Relaxed crystal structures

Zn(OH)Cl (P63mc), relaxed in HSE06+D3:
{"group": "P6_3mc", "cell": {"a": 3.337, "c": 10.196}, "sites": [["Zn", "2b", "1/3", "2/3", 0], ["O", "2a", 0, 0, 0.0769], ["H", "2a", 0, 0, 0.1717], ["Cl", "2b", "1/3", "2/3", 0.3425]]}

Ca(OH)Cl (P63mc), relaxed in HSE06+D3:
{"group": "P6_3mc", "cell": {"a": 3.83, "c": 9.697}, "sites": [["Ca", "2b", "1/3", "2/3", 0], ["O", "2a", 0, 0, 0.0679], ["H", "2a", 0, 0, 0.1671], ["Cl", "2b", "1/3", "2/3", 0.3157]]}

Cd(OH)Br (P63mc), relaxed in HSE06+D3:
{"group": "P6_3mc", "cell": {"a": 3.734, "c": 10.467}, "sites": [["Cd", "2b", "1/3", "2/3", 0], ["O", "2a", 0, 0, 0.071], ["H", "2a", 0, 0, 0.1633], ["Br", "2b", "1/3", "2/3", 0.3241]]}

Ca(OH)I (P63mc), relaxed in HSE06+D3:
{"group": "P6_3mc", "cell": {"a": 3.989, "c": 11.001}, "sites": [["Ca", "2b", "1/3", "2/3", 0], ["O", "2a", 0, 0, 0.0505], ["H", "2a", 0, 0, 0.1383], ["I", "2b", "1/3", "2/3", 0.2994]]}

Sr(OH)Cl (P63mc), relaxed in HSE06+D3:
{"group": "P6_3mc", "cell": {"a": 4.105, "c": 9.833}, "sites": [["Sr", "2b", "1/3", "2/3", 0], ["O", "2a", 0, 0, 0.0675], ["H", "2a", 0, 0, 0.1653], ["Cl", "2b", "1/3", "2/3", 0.3119]]}

Mg(OH)Cl (P63mc), relaxed in HSE06+D3:
{"group": "P6_3mc", "cell": {"a": 3.341, "c": 10.159}, "sites": [["Mg", "2b", "1/3", "2/3", 0], ["O", "2a", 0, 0, 0.0746], ["H", "2a", 0, 0, 0.1695], ["Cl", "2b", "1/3", "2/3", 0.3384]]}

Ba(OH)I (P63mc), relaxed in HSE06+D3:
{"group": "P6_3mc", "cell": {"a": 4.45, "c": 11.748}, "sites": [["Ba", "2b", "1/3", "2/3", 0], ["O", "2a", 0, 0, 0.0541], ["H", "2a", 0, 0, 0.1362], ["I", "2b", "1/3", "2/3", 0.2961]]}
